Relaxed crystal structures

TaPd2 (I4/mmm), relaxed in r2SCAN:
{"group": "I4/mmm", "cell": {"a": 3.354, "c": 8.42}, "sites": [["Ta", "2a", 0, 0, 0], ["Pd", "4e", 0, 0, 0.3374]]}

NbPd2 (I4/mmm), relaxed in r2SCAN:
{"group": "I4/mmm", "cell": {"a": 3.367, "c": 8.416}, "sites": [["Nb", "2a", 0, 0, 0], ["Pd", "4e", 0, 0, 0.3366]]}

WPd2 (I4/mmm), relaxed in r2SCAN:
{"group": "I4/mmm", "cell": {"a": 3.306, "c": 8.292}, "sites": [["W", "2a", 0, 0, 0], ["Pd", "4e", 0, 0, 0.3341]]}

Pd2Al (I4/mmm), relaxed in r2SCAN:
{"group": "I4/mmm", "cell": {"a": 2.932, "c": 10.012}, "sites": [["Al", "2a", 0, 0, 0], ["Pd", "4e", 0, 0, 0.3499]]}

TaPd2 (Cmcm), relaxed in r2SCAN:
{"group": "Cmcm", "cell": {"a": 8.407, "b": 4.813, "c": 4.647}, "sites": [["Ta", "4c", 0, 0.2893, 0.25], ["Pd", "8g", 0.3351, 0.3076, 0.25]]}
